Relaxed structures: Fd-3m La2Hf2O7(110) on P2/c InTaO4(110)

1 cell of La2Hf2O7(110) on 2 of InTaO4(110), with [1-10] along [1-10]; the film is strained by −0.5% and −4.0% in the plane and +2.0% along its normal. The learned potential PET-MAD placed the film on the substrate, for up to three pairs of terminations. DFT then relaxed up to 6 Å on each side of the interface, with the rest of the substrate held and the rest of the film rigid, and the same atoms of each slab alone.

The strained slab of Fd-3m La2Hf2O7(110) alone (20 Hf, 20 La and 70 O atoms), relaxed in r2SCAN+rVV10:
110
Lattice="-0.1122 7.5374 0 -10.3241 0 0 0 0 33.6" pbc="T T F"
O -5.274 0.979 6.932
O -5.32 4.348 6.935
La -3.861 6.458 7.123
Hf -4.184 2.675 7.29
O -2.675 1.205 7.505
O -2.701 4.152 7.481
O -1.876 6.455 8.673
La -6.587 0.76 8.938
La -6.646 4.573 8.909
O -7.808 2.653 9.03
O -0.612 2.696 9.039
O -5.093 6.445 8.98
Hf -1.508 0.895 9.133
O -4.826 2.676 9.119
Hf -1.56 4.484 9.119
O -8.208 6.424 9.055
O -0.126 0.462 10.6
O -2.758 1.085 10.626
O -2.816 4.297 10.605
O -0.202 4.882 10.615
Hf -9.188 6.442 10.848
La -9.153 2.68 10.853
Hf -4.084 2.683 11.078
La -4.243 6.447 11.105
O -7.883 0.475 11.355
O -5.314 1.112 11.353
O -5.361 4.223 11.365
O -7.956 4.892 11.37
Hf -6.633 0.799 12.937
La -1.341 0.763 12.921
O -3.188 2.683 12.917
O -0.109 2.688 12.887
Hf -6.689 4.553 12.938
La -1.405 4.586 12.922
O -2.808 6.434 12.916
O -10.053 6.453 12.912
O -5.834 6.452 12.937
O -7.448 2.669 12.954
O -7.871 0.479 14.525
O -5.309 1.108 14.523
O -5.361 4.226 14.52
O -7.932 4.9 14.519
La -9.198 2.679 14.863
Hf -4.038 2.679 14.863
Hf -9.254 6.447 14.863
La -4.094 6.448 14.862
O -0.141 0.459 15.206
O -2.714 1.129 15.205
O -2.765 4.247 15.203
O -0.203 4.88 15.205
La -6.589 0.794 16.799
Hf -1.428 0.795 16.797
O -7.928 2.667 16.799
O -4.856 2.681 16.8
O -0.609 2.685 16.797
La -6.646 4.562 16.799
Hf -1.485 4.563 16.799
O -8.435 6.44 16.799
O -2.355 6.442 16.801
O -5.364 6.457 16.799
O -0.143 0.457 18.392
O -2.714 1.131 18.39
O -2.765 4.248 18.396
O -0.203 4.877 18.394
La -9.2 2.679 18.733
Hf -4.036 2.678 18.735
Hf -9.256 6.448 18.734
La -4.092 6.448 18.734
O -7.871 0.479 19.074
O -5.309 1.111 19.076
O -5.359 4.228 19.077
O -7.933 4.898 19.076
Hf -6.591 0.794 20.67
La -1.428 0.793 20.67
O -7.461 2.674 20.672
O -3.217 2.671 20.67
O -0.145 2.689 20.671
Hf -6.646 4.564 20.669
La -1.483 4.563 20.671
O -2.822 6.436 20.67
O -10.074 6.45 20.671
O -5.828 6.453 20.668
O -7.865 0.466 22.233
O -5.289 1.091 22.243
O -5.335 4.241 22.225
O -7.935 4.905 22.221
Hf -4.094 2.683 22.545
La -4.24 6.445 22.52
La -9.148 2.684 22.697
Hf -9.211 6.443 22.699
O -0.128 0.469 22.984
O -2.743 1.108 22.957
O -2.802 4.278 22.976
O -0.203 4.876 22.973
Hf -1.504 0.903 24.463
O -7.82 2.655 24.526
O -4.856 2.676 24.467
Hf -1.558 4.477 24.477
O -8.24 6.427 24.526
O -0.596 2.697 24.566
O -5.104 6.44 24.615
La -6.637 0.751 24.656
La -6.709 4.589 24.704
O -1.916 6.455 24.888
O -2.692 1.209 26.078
O -2.718 4.147 26.102
Hf -4.207 2.676 26.297
La -3.883 6.465 26.461
O -5.302 0.98 26.653
O -5.353 4.341 26.658
